Relaxed structures from a DFT study of interstitial H in amorphous In-Ga-Zn oxide (In:Ga:Zn = 4:2:3)

They can include metastable forms and reference structures, such as a clean host or a free molecule. Learned potentials proposed many of the starting structures, and made any amorphous part.

A periodic cell (Ga16HIn32O96Zn24, charge -1), relaxed in r2SCAN:
169
Lattice="13.0016 0 0 0 13.0016 0 0 0 13.0016" pbc="T T T"
O 7.937 8.674 0.194
In 7.525 10.757 0.229
O 9.633 6.316 0.527
O 1.413 12.463 0.48
O 3.325 2.334 0.623
Zn 11.584 5.965 0.649
O 12.238 1.716 0.686
O 4.752 7.899 0.733
Zn 9.427 4.275 0.776
O 11.175 11.873 0.847
Ga 2.293 3.778 0.981
O 5.715 5.096 1.078
O 2.935 5.455 1.083
Ga 4.226 9.677 1.211
Zn 12.699 12.928 1.343
O 6.091 0.954 1.445
Zn 1.605 6.881 1.412
O 10.623 9.332 1.457
O 5.729 10.714 1.48
O 12.751 7.106 1.64
Ga 4.396 6.34 1.766
In 8.065 1.049 1.911
Ga 12.573 3.079 1.897
O 11.217 4.387 1.866
In 8.909 7.787 1.923
O 8.227 11.761 1.939
O 8.407 3.315 2.179
Zn 2.111 12.003 2.234
Zn 5.13 12.493 2.21
O 2.951 10.296 2.339
Zn 10.009 11.095 2.395
O 1.201 3.706 2.451
Ga 11.953 8.482 2.475
O 2.878 7.495 2.762
In 6.722 4.551 2.877
O 3.442 0.143 3.004
O 7.648 6.515 2.966
O 0.374 12.444 3.213
O 9.547 0.891 3.297
O 0.119 9.565 3.345
O 10.607 7.519 3.36
O 8.655 9.366 3.395
Zn 11.267 5.698 3.51
O 5.022 6.045 3.483
Zn 2.111 9.148 3.631
Zn 3.864 1.955 3.658
O 12.208 2.487 3.664
In 10.076 2.889 3.684
O 5.469 3.011 3.725
In 7.181 10.78 3.739
O 5.741 12.204 4.048
Ga 12.566 11.09 4.224
O 10.736 11.19 4.204
Zn 0.563 1.004 4.427
O 12.923 5.752 4.412
O 9.908 4.776 4.488
O 2.11 2.277 4.623
In 0.897 3.966 4.618
In 6.511 7.196 4.579
In 3.325 6.653 4.662
O 6.16 9.254 4.717
In 9.697 8.596 5.017
In 3.754 12.234 4.989
O 7.037 4.614 5.076
O 3.1 10.271 5.238
In 9.971 12.95 5.199
O 1.815 8.062 5.323
O 8.066 11.914 5.408
O 4.557 1.186 5.498
Ga 5.951 3.095 5.521
O 2.58 4.96 5.472
Zn 6.424 0.087 5.743
O 10.019 2.094 5.657
Ga 8.666 5.181 5.744
O 12.173 0.409 5.818
O 8.369 7.076 5.843
O 1.915 0.032 5.873
In 0.12 7.022 6.005
O 4.881 7.261 5.976
O 12.987 10.786 6.02
O 11.388 8.117 6.071
In 4.87 9.521 6.35
O 7.005 1.842 6.528
O 12.936 3.329 6.509
In 2.87 1.807 6.588
Ga 11.671 2.051 6.593
Ga 1.897 9.586 6.61
O 5.159 11.693 6.762
O 4.929 3.522 7.016
O 9.371 9.525 6.999
Ga 0.649 12.303 6.986
Zn 3.355 4.669 7.164
Zn 8.481 11.314 7.247
O 9.015 4.345 7.314
In 11.72 9.651 7.428
O 9.545 12.961 7.384
In 8.87 2.19 7.484
O 0.728 5.925 7.64
O 0.56 8.636 7.611
In 8.118 8.015 7.834
O 3.295 8.906 7.768
O 1.888 11.092 7.816
Zn 5.256 7.048 7.914
O 6.2 8.899 7.897
O 2.283 3.158 8.093
O 10.851 2.156 8.261
O 6.991 6.316 8.268
O 12.998 0.185 8.438
O 3.736 0.918 8.364
Ga 4.801 12.422 8.423
In 0.44 4.068 8.456
O 3.781 6.014 8.53
In 5.678 2.35 8.597
In 1.904 7.244 8.725
In 10.933 0.173 9.019
O 11.154 10.891 9
O 6.226 0.407 9.103
In 8.213 4.992 9.131
O 7.964 11.004 9.089
O 7.68 2.963 9.336
Ga 2.679 10.267 9.296
O 4.475 10.985 9.563
Zn 2.858 2.046 9.723
H 12.775 7.719 9.666
In 6.351 9.757 9.825
O 9.76 5.97 10
O 8.298 8.472 9.959
O 4.387 3.249 10.06
Ga 3.673 4.948 10.094
O 1.852 5.293 10.076
In 9.636 10.064 10.135
Zn 0.762 12.768 10.14
O 12.402 3.639 10.157
O 2.277 8.656 10.201
Zn 7.543 12.565 10.201
O 9.192 0.573 10.389
O 1.931 11.402 10.61
Zn 11.041 4.809 10.808
O 11.917 0.424 11.018
O 1.582 1.423 10.967
O 5.363 8.443 11.011
In 8.417 2.407 11.302
In 12.882 8.094 11.365
O 4.439 5.752 11.538
O 10.689 8.721 11.526
O 6.563 11.293 11.469
In 9.144 7.2 11.606
Zn 4.507 11.487 11.57
In 12.814 2.312 11.692
O 7.286 6.136 11.71
Zn 1.004 5.43 11.777
O 12.139 6.09 11.846
In 3.509 7.918 11.763
O 4.259 0.327 11.925
O 9.894 3.669 11.986
O 9.518 11.041 12.029
O 6.561 3.206 12.064
In 10.293 0.034 12.288
Ga 5.991 4.979 12.269
O 1.637 7.264 12.444
Zn 1.575 10.783 12.408
Zn 6.384 7.755 12.471
O 12.901 9.836 12.517
O 3.468 10.08 12.547
Zn 2.5 0.782 12.602
O 0.842 3.816 12.804
In 5.206 1.882 12.857
Ga 11.096 10.128 12.851
O 8.704 1.124 12.962

A periodic cell (Ga16HIn32O96Zn24, charge -1), relaxed in HSE06:
169
Lattice="13.0016 0 0 0 13.0016 0 0 0 13.0016" pbc="T T T"
O 7.929 8.7 0.242
In 7.507 10.758 0.243
O 9.639 6.346 0.53
O 1.424 12.463 0.479
O 3.329 2.343 0.619
Zn 11.588 5.999 0.639
O 12.271 1.738 0.67
O 4.726 7.901 0.749
Zn 9.43 4.3 0.782
O 11.173 11.897 0.817
Ga 2.288 3.779 0.98
O 5.694 5.082 1.094
O 2.926 5.454 1.085
Ga 4.204 9.685 1.202
Zn 12.707 12.939 1.32
Zn 1.608 6.897 1.398
O 5.694 10.735 1.431
O 6.107 0.971 1.472
O 10.623 9.362 1.474
O 12.753 7.142 1.628
O 11.234 4.41 1.844
Ga 4.381 6.337 1.774
In 8.078 1.066 1.893
Ga 12.566 3.088 1.898
In 8.909 7.798 1.935
O 8.215 11.748 1.947
O 8.403 3.329 2.181
Zn 2.113 12.008 2.24
Zn 5.161 12.489 2.229
O 2.925 10.283 2.328
Zn 10.028 11.148 2.368
O 1.201 3.688 2.452
Ga 11.946 8.498 2.481
O 2.867 7.478 2.78
In 6.708 4.552 2.885
O 3.458 0.124 3.022
O 7.645 6.517 2.965
O 0.373 12.451 3.206
O 9.515 0.909 3.306
O 10.613 7.516 3.356
O 8.654 9.332 3.445
O 0.102 9.571 3.37
Zn 11.278 5.691 3.506
O 5.027 6.064 3.484
Zn 2.101 9.139 3.631
Zn 3.852 1.943 3.68
O 12.183 2.503 3.651
In 10.062 2.889 3.69
O 5.446 3.021 3.738
In 7.232 10.785 3.79
O 5.756 12.174 4.064
Ga 12.559 11.108 4.226
O 10.741 11.255 4.172
Zn 0.546 1.008 4.427
O 12.921 5.743 4.431
O 9.91 4.771 4.477
O 2.091 2.276 4.648
In 0.903 3.971 4.624
In 6.515 7.229 4.552
In 3.336 6.654 4.669
O 6.169 9.269 4.73
In 9.7 8.534 5.036
In 3.764 12.219 4.992
O 7.051 4.578 5.058
O 3.115 10.264 5.24
In 9.975 12.964 5.197
O 1.823 8.052 5.328
O 8.086 11.921 5.425
O 4.545 1.169 5.506
Ga 5.959 3.081 5.52
O 2.575 4.976 5.476
O 10.012 2.091 5.654
Ga 8.66 5.17 5.721
Zn 6.424 0.072 5.754
O 12.171 0.435 5.813
O 8.353 7.054 5.848
O 1.918 0.012 5.876
In 0.13 7.019 6.007
O 4.902 7.266 5.955
O 12.946 10.802 6.026
O 11.399 8.107 6.085
In 4.884 9.522 6.355
O 7.013 1.829 6.52
O 12.913 3.352 6.51
In 2.861 1.769 6.592
Ga 11.662 2.064 6.59
Ga 1.927 9.566 6.612
O 5.157 11.687 6.773
O 4.952 3.509 7.019
O 9.361 9.485 6.992
Ga 0.653 12.285 6.986
Zn 3.367 4.636 7.156
O 9.014 4.324 7.284
Zn 8.527 11.291 7.257
In 11.739 9.637 7.433
O 9.559 12.958 7.382
In 8.866 2.176 7.472
O 0.574 8.635 7.602
O 0.706 5.944 7.658
In 8.103 8.017 7.841
O 3.317 8.896 7.751
O 1.893 11.071 7.806
Zn 5.266 7.029 7.885
O 6.196 8.894 7.911
O 2.264 3.141 8.065
O 10.834 2.15 8.252
O 7.005 6.318 8.294
O 12.978 0.149 8.431
O 3.728 0.908 8.364
In 0.443 4.08 8.443
Ga 4.799 12.421 8.428
O 3.786 6.004 8.508
In 5.68 2.351 8.602
In 1.92 7.237 8.716
In 10.928 0.177 9.011
O 11.121 10.863 8.98
O 6.217 0.415 9.099
In 8.24 4.973 9.083
O 7.965 10.983 9.093
O 7.679 2.969 9.332
Ga 2.682 10.265 9.296
O 4.474 10.988 9.569
Zn 2.853 2.057 9.707
H 12.787 7.784 9.67
In 6.353 9.748 9.834
O 4.379 3.259 10.026
O 9.737 5.942 10.015
O 8.303 8.464 9.958
O 12.414 3.637 10.143
Ga 3.688 4.96 10.082
O 1.87 5.299 10.059
In 9.633 10.046 10.142
Zn 0.746 12.766 10.14
O 2.326 8.636 10.172
Zn 7.543 12.555 10.182
O 9.18 0.585 10.383
O 1.894 11.376 10.593
Zn 11.043 4.796 10.816
O 11.9 0.449 11.006
O 1.587 1.412 10.959
O 5.376 8.479 11.059
In 8.405 2.415 11.304
In 12.864 8.091 11.376
O 4.454 5.756 11.525
O 10.664 8.704 11.54
O 6.582 11.286 11.47
In 9.127 7.184 11.602
Zn 4.533 11.478 11.586
In 12.838 2.318 11.681
Zn 1.02 5.44 11.76
O 12.15 6.09 11.834
O 7.278 6.16 11.796
In 3.517 7.932 11.759
O 4.286 0.316 11.969
O 9.861 3.68 11.985
O 9.529 11.039 12.016
O 6.538 3.199 12.062
In 10.281 0.028 12.255
Ga 5.985 4.98 12.286
O 1.644 7.28 12.427
Zn 1.56 10.783 12.402
Zn 6.378 7.77 12.525
O 12.878 9.833 12.506
O 3.451 10.075 12.539
Zn 2.514 0.782 12.595
O 0.872 3.82 12.775
Ga 11.08 10.123 12.85
In 5.209 1.879 12.894
O 8.712 1.124 12.952

A periodic cell (Ga16HIn32O96Zn24, charge +1), relaxed in r2SCAN:
169
Lattice="13.0016 0 0 0 13.0016 0 0 0 13.0016" pbc="T T T"
O 7.905 8.644 0.142
In 7.52 10.738 0.237
Zn 11.578 6.007 0.55
O 9.634 6.332 0.465
O 1.429 12.523 0.54
O 12.289 1.766 0.726
O 3.36 2.324 0.669
O 4.735 7.928 0.727
Zn 9.47 4.261 0.764
O 11.167 11.908 0.85
O 3.14 5.383 0.897
Ga 2.287 3.72 0.992
O 5.814 5.207 1.132
Ga 4.223 9.707 1.209
Zn 1.592 6.894 1.444
O 12.747 7.262 1.401
O 10.588 9.353 1.424
Zn 12.686 12.964 1.378
O 6.106 0.964 1.484
O 5.716 10.732 1.475
O 11.264 4.481 1.806
In 8.091 1.043 1.918
Ga 12.606 3.175 1.888
Ga 4.489 6.432 1.858
In 8.887 7.779 1.897
O 8.216 11.759 1.938
O 8.462 3.319 2.184
Zn 5.15 12.502 2.244
O 2.897 10.211 2.333
Zn 2.107 11.964 2.277
O 1.217 3.938 2.437
Ga 11.934 8.508 2.43
Zn 10.001 11.112 2.395
O 2.868 7.336 2.771
In 6.788 4.547 2.915
O 3.444 0.107 3.03
O 7.657 6.529 2.999
O 0.369 12.432 3.225
O 9.59 0.875 3.29
O 10.613 7.512 3.298
O 0.117 9.537 3.341
O 8.645 9.359 3.372
Zn 11.254 5.701 3.511
O 12.258 2.554 3.64
O 5.03 6.04 3.566
Zn 3.913 1.924 3.67
In 10.105 2.871 3.7
O 5.508 3.012 3.742
Zn 2.095 9.1 3.671
In 7.184 10.767 3.77
O 5.732 12.172 4.079
Ga 12.563 11.067 4.219
O 10.731 11.163 4.209
Zn 0.598 1.004 4.419
O 12.928 5.786 4.389
O 9.921 4.762 4.495
O 2.132 2.311 4.59
In 0.891 3.986 4.63
In 6.533 7.189 4.642
In 3.326 6.628 4.744
O 6.171 9.242 4.762
In 9.702 8.598 4.98
In 3.75 12.209 5.022
O 7.06 4.628 5.11
In 9.972 12.937 5.199
O 3.092 10.233 5.29
O 1.799 8.046 5.37
O 8.065 11.922 5.419
O 4.564 1.17 5.506
Ga 5.983 3.098 5.54
O 2.487 5.016 5.615
O 10.03 2.082 5.663
Zn 6.414 0.083 5.763
O 12.183 0.399 5.801
Ga 8.7 5.182 5.772
O 1.913 0.048 5.863
O 8.404 7.08 5.854
In 0.086 6.992 6.039
O 4.862 7.284 6.034
O 11.403 8.154 6.006
O 0.01 10.771 6.011
In 4.855 9.514 6.383
O 12.933 3.313 6.485
In 2.877 1.816 6.58
O 7.009 1.837 6.565
Ga 11.678 2.025 6.598
Ga 1.831 9.582 6.645
O 5.132 11.672 6.791
O 4.936 3.502 7.022
O 9.384 9.54 6.993
Ga 0.634 12.323 6.969
Zn 3.394 4.639 7.226
O 9.037 4.343 7.343
Zn 8.479 11.331 7.254
In 11.683 9.675 7.39
O 9.55 12.981 7.391
In 8.889 2.198 7.496
O 0.493 8.622 7.685
O 0.556 5.959 7.766
In 8.14 8.041 7.836
O 1.854 11.103 7.819
O 3.202 8.883 7.904
O 6.194 8.901 7.917
Zn 5.301 7.047 7.96
O 2.273 3.157 8.105
O 7.038 6.332 8.246
O 10.885 2.179 8.279
O -0.001 0.226 8.421
O 3.708 0.908 8.364
In 0.405 4.024 8.416
Ga 4.746 12.396 8.449
In 5.691 2.315 8.595
O 3.845 6.006 8.577
In 1.946 7.202 8.69
In 10.937 0.179 9.02
O 11.162 10.92 8.981
O 6.176 0.371 9.143
O 7.955 10.996 9.084
In 8.203 4.994 9.152
Ga 2.557 10.256 9.316
O 7.683 2.959 9.355
O 4.404 10.945 9.585
Zn 2.862 2.044 9.728
In 6.324 9.757 9.833
O 9.765 5.999 9.98
O 8.302 8.499 9.984
O 4.408 3.235 10.061
Ga 3.721 4.935 10.132
O 1.922 5.357 10.065
In 9.652 10.089 10.113
Zn 0.761 12.81 10.119
O 12.498 3.721 10.227
Zn 7.539 12.555 10.188
O 1.881 8.625 10.277
O 9.187 0.559 10.389
O 1.884 11.413 10.62
Zn 11.03 4.82 10.738
O 5.274 8.338 10.907
O 11.909 0.436 11.024
O 1.58 1.442 10.986
In 8.443 2.408 11.301
O 10.835 8.749 11.45
O 6.547 11.247 11.466
Zn 4.514 11.522 11.548
O 7.27 6.13 11.615
In 9.153 7.239 11.575
In 0.01 8.149 11.642
In 12.791 2.296 11.713
Zn 0.934 5.322 11.651
O 4.396 5.613 11.708
O 12.189 6.202 11.705
In 3.433 8.049 11.736
O 4.254 0.345 11.922
O 9.948 3.669 11.965
O 9.516 11.017 12.027
O 6.605 3.195 12.128
In 10.273 0.024 12.278
Ga 6.078 4.96 12.332
Zn 6.343 7.737 12.399
Zn 1.583 10.906 12.449
O 1.73 7.168 12.504
O 3.46 10.107 12.533
Zn 2.505 0.809 12.617
O 12.939 9.933 12.638
O 0.856 3.822 12.816
Ga 11.101 10.171 12.847
In 5.241 1.853 12.87
O 8.711 1.139 12.965
H 3.551 5.447 12.955

A periodic cell (Ga16HIn32O96Zn24, charge +1), relaxed in HSE06:
169
Lattice="13.0016 0 0 0 13.0016 0 0 0 13.0016" pbc="T T T"
O 7.897 8.668 0.18
In 7.504 10.739 0.249
Zn 11.583 6.044 0.542
O 9.643 6.365 0.466
O 1.445 12.524 0.538
O 12.324 1.789 0.707
O 3.365 2.334 0.662
O 4.715 7.933 0.749
Zn 9.476 4.286 0.77
O 11.172 11.929 0.816
O 3.132 5.39 0.889
Ga 2.286 3.723 0.983
O 5.787 5.183 1.154
Ga 4.207 9.715 1.212
Zn 1.596 6.918 1.436
O 12.75 7.285 1.412
O 10.591 9.381 1.438
O 5.688 10.752 1.433
Zn 12.698 12.976 1.353
O 6.125 0.976 1.508
O 11.283 4.501 1.782
In 8.106 1.058 1.899
Ga 12.599 3.179 1.892
Ga 4.476 6.429 1.865
In 8.886 7.79 1.905
O 8.207 11.748 1.942
O 8.459 3.332 2.186
O 2.887 10.209 2.338
Zn 2.113 11.974 2.283
Zn 5.18 12.499 2.266
O 1.222 3.904 2.434
Ga 11.926 8.523 2.437
Zn 10.021 11.163 2.365
O 2.86 7.324 2.786
In 6.776 4.546 2.924
O 7.652 6.531 2.994
O 3.462 0.091 3.052
O 0.369 12.44 3.216
O 9.562 0.895 3.296
O 10.617 7.509 3.293
O 8.641 9.326 3.416
O 0.103 9.543 3.361
Zn 11.271 5.695 3.504
O 12.232 2.571 3.633
O 5.036 6.07 3.569
Zn 3.898 1.917 3.697
In 10.091 2.874 3.706
Zn 2.087 9.095 3.676
O 5.482 3.022 3.757
In 7.231 10.772 3.815
O 5.746 12.143 4.096
Ga 12.556 11.085 4.216
O 10.736 11.225 4.176
Zn 0.583 1.002 4.423
O 12.929 5.773 4.414
O 9.924 4.763 4.479
O 2.109 2.301 4.619
In 0.898 3.986 4.638
In 6.535 7.228 4.611
In 3.335 6.626 4.75
O 6.182 9.261 4.781
In 9.698 8.535 4.995
In 3.76 12.193 5.028
O 7.073 4.591 5.091
In 9.974 12.949 5.194
O 3.106 10.225 5.307
O 1.807 8.037 5.376
O 8.084 11.929 5.432
O 4.551 1.153 5.519
Ga 5.986 3.087 5.541
O 2.515 5.002 5.59
O 10.027 2.076 5.658
Ga 8.694 5.173 5.745
Zn 6.413 0.07 5.774
O 12.184 0.42 5.799
O 1.916 0.021 5.867
O 8.379 7.06 5.857
In 0.092 6.997 6.04
O 4.876 7.296 6.016
O 11.4 8.134 6.022
O 12.973 10.78 6.012
In 4.864 9.512 6.394
O 12.909 3.335 6.489
In 2.864 1.775 6.587
O 7.015 1.825 6.558
Ga 11.67 2.035 6.597
Ga 1.846 9.565 6.653
O 5.129 11.663 6.804
O 4.962 3.495 7.031
O 9.376 9.501 6.986
Ga 0.626 12.309 6.964
Zn 3.398 4.609 7.217
O 9.043 4.321 7.304
Zn 8.519 11.31 7.261
In 11.688 9.663 7.386
O 9.563 12.975 7.384
In 8.885 2.181 7.478
O 0.593 5.962 7.749
O 0.492 8.617 7.675
In 8.124 8.046 7.845
O 1.837 11.083 7.814
Zn 5.322 7.008 7.925
O 3.201 8.878 7.91
O 6.184 8.888 7.933
O 2.256 3.139 8.079
O 10.863 2.167 8.268
O 7.062 6.333 8.28
O 12.976 0.192 8.415
O 3.696 0.894 8.364
In 0.412 4.04 8.403
Ga 4.744 12.395 8.454
In 5.697 2.319 8.6
O 3.852 5.995 8.558
In 1.965 7.201 8.684
In 10.929 0.18 9.012
O 11.125 10.894 8.961
O 6.168 0.38 9.137
In 8.248 4.97 9.098
O 7.951 10.974 9.084
O 7.69 2.965 9.349
Ga 2.549 10.258 9.315
O 4.399 10.948 9.59
Zn 2.862 2.053 9.713
In 6.32 9.745 9.841
O 4.402 3.244 10.026
O 9.749 5.979 9.997
O 8.302 8.493 9.988
Ga 3.737 4.947 10.125
O 1.943 5.375 10.056
In 9.645 10.074 10.122
Zn 0.745 12.812 10.117
O 12.5 3.717 10.203
Zn 7.536 12.543 10.168
O 1.876 8.618 10.266
O 9.175 0.567 10.384
O 1.859 11.403 10.609
Zn 11.039 4.817 10.755
O 5.268 8.366 10.948
O 11.894 0.466 11.012
O 1.586 1.433 10.978
In 8.437 2.415 11.302
O 10.819 8.737 11.455
O 6.561 11.233 11.465
Zn 0.959 5.349 11.645
In 9.131 7.227 11.573
In 0.006 8.157 11.628
Zn 4.534 11.518 11.56
In 12.818 2.308 11.698
O 4.404 5.593 11.709
O 7.258 6.159 11.707
O 12.209 6.215 11.695
In 3.422 8.082 11.736
O 4.284 0.338 11.962
O 9.915 3.685 11.962
O 9.525 11.019 12.015
O 6.588 3.185 12.126
In 10.267 0.02 12.248
Ga 6.072 4.953 12.353
Zn 6.328 7.75 12.448
Zn 1.569 10.913 12.443
O 1.732 7.198 12.499
O 3.443 10.11 12.537
Zn 2.522 0.812 12.608
O 12.921 9.933 12.609
O 0.889 3.831 12.781
Ga 11.089 10.164 12.841
In 5.246 1.851 12.908
O 8.727 1.141 12.956
H 3.55 5.451 12.958

A periodic cell (Ga16HIn32O96Zn24, charge +1), relaxed in r2SCAN:
169
Lattice="13.0016 0 0 0 13.0016 0 0 0 13.0016" pbc="T T T"
O 7.937 8.724 0.181
In 7.507 10.793 0.255
Zn 11.664 6 0.542
O 9.721 6.336 0.476
O 1.487 12.481 0.518
O 3.303 2.502 0.577
O 12.273 1.687 0.712
Zn 9.508 4.283 0.757
O 2.918 5.687 0.791
O 4.772 7.885 0.835
Ga 2.281 3.969 0.884
O 11.131 11.9 0.864
O 5.62 4.983 1.144
Ga 4.276 9.648 1.3
Zn 12.715 12.877 1.334
O 6.084 0.923 1.351
O 10.611 9.334 1.425
Zn 1.609 7.09 1.5
O 12.74 7.167 1.571
O 5.785 10.666 1.636
Ga 12.644 3.126 1.826
O 11.289 4.436 1.794
Ga 4.369 6.33 1.847
In 8.061 1.058 1.876
In 8.897 7.776 1.899
O 8.223 11.793 1.945
O 8.434 3.323 2.131
Zn 5.153 12.521 2.243
O 2.896 10.203 2.32
Zn 2.115 11.948 2.28
O 1.257 3.854 2.398
Zn 9.993 11.093 2.391
Ga 11.923 8.495 2.477
In 6.734 4.511 2.904
O 7.597 6.507 2.919
O 2.892 7.413 2.891
O 3.443 0.102 3.028
O 0.371 12.387 3.216
O 9.56 0.885 3.252
O 10.582 7.512 3.335
O 8.619 9.343 3.382
O 0.117 9.522 3.378
Zn 11.279 5.703 3.479
O 4.99 5.955 3.55
O 12.263 2.502 3.588
In 10.117 2.871 3.624
Zn 3.878 1.909 3.716
Zn 2.099 9.107 3.722
In 7.13 10.74 3.722
O 5.513 2.929 3.752
O 5.729 12.195 4.078
O 10.718 11.125 4.209
Ga 12.553 11.054 4.248
Zn 0.586 0.961 4.394
O 9.892 4.76 4.414
In 0.902 3.957 4.524
O 12.887 5.742 4.465
O 2.113 2.255 4.617
In 6.493 7.185 4.566
In 3.303 6.594 4.773
O 6.149 9.233 4.781
In 9.674 8.575 5.004
In 3.74 12.17 5.018
O 7.04 4.601 5.097
In 9.923 12.909 5.137
O 3.062 10.194 5.304
O 1.76 7.987 5.448
O 8.046 11.911 5.418
Ga 5.954 3.092 5.549
O 4.522 1.124 5.552
O 9.986 2.061 5.604
O 2.443 4.966 5.584
O 12.135 0.305 5.745
Ga 8.69 5.176 5.705
Zn 6.4 0.084 5.751
O 8.336 7.059 5.841
O 1.88 12.978 5.875
O 4.867 7.251 6.01
O 12.984 10.703 6.044
In 0.068 6.895 6.146
O 11.34 8.036 6.087
O 12.904 3.229 6.317
Ga 11.647 1.946 6.449
In 4.831 9.47 6.408
In 2.813 1.747 6.615
O 6.991 1.841 6.578
Ga 1.81 9.502 6.684
O 5.124 11.626 6.772
O 4.882 3.486 7.022
O 9.33 9.521 6.991
Ga 0.644 12.227 7.007
Zn 3.236 4.516 7.221
O 9.102 4.333 7.27
Zn 8.466 11.341 7.253
O 9.534 0.032 7.397
In 11.649 9.602 7.408
In 8.912 2.187 7.466
O 0.451 8.521 7.72
In 8.064 8.043 7.838
O 0.589 5.799 7.896
Zn 5.269 6.919 7.89
O 3.206 8.829 7.919
O 1.832 11.009 7.868
O 6.107 8.827 7.989
O 11.035 2.221 8.205
O 2.134 3.084 8.167
In 0.146 3.792 8.27
O 7.013 6.299 8.316
O 0.021 0.152 8.445
O 3.68 0.864 8.372
Ga 4.746 12.369 8.412
O 3.767 5.904 8.498
In 5.697 2.288 8.559
In 1.939 7.181 8.725
O 11.104 10.904 8.941
In 10.959 0.174 8.989
O 6.17 0.353 9.118
In 8.284 4.965 9.064
O 7.904 10.973 9.062
O 7.734 2.944 9.305
Ga 2.575 10.193 9.381
O 4.42 10.96 9.594
Zn 2.867 1.951 9.786
In 6.261 9.718 9.894
O 4.391 3.185 10.03
O 9.743 6.007 10.016
O 8.22 8.5 10.002
Ga 3.857 4.91 10.085
In 9.604 10.083 10.105
Zn 7.568 12.559 10.146
Zn 0.76 12.735 10.181
O 9.208 0.574 10.35
O 12.587 3.829 10.261
O 1.861 8.592 10.272
O 2.269 5.833 10.562
O 1.956 11.389 10.679
Zn 11.04 4.904 10.805
O 11.886 0.422 10.993
O 1.511 1.43 11.005
O 5.029 8.593 11.206
In 8.485 2.414 11.277
Zn 0.782 5.066 11.379
O 10.785 8.749 11.433
Zn 4.609 11.842 11.444
O 4.731 5.682 11.475
O 6.564 11.312 11.466
In 9.157 7.299 11.617
In 0.123 8.265 11.611
In 12.72 2.258 11.723
O 12.321 6.304 11.708
O 4.202 0.619 11.774
O 7.327 6.292 11.895
In 3.388 7.312 11.862
O 10.044 3.637 11.954
H 4.197 9.681 11.961
O 9.487 11.035 12.01
O 6.681 3.245 12.083
In 10.274 0.012 12.28
Ga 6.185 4.999 12.4
Zn 6.309 7.855 12.514
O 12.85 10.115 12.453
Zn 1.681 10.771 12.496
O 3.776 10.374 12.588
Zn 2.476 0.886 12.663
O 0.724 3.834 12.831
Ga 11.055 10.164 12.827
O 8.732 1.158 12.94
In 5.201 2.037 12.874
O 1.839 8.15 12.883
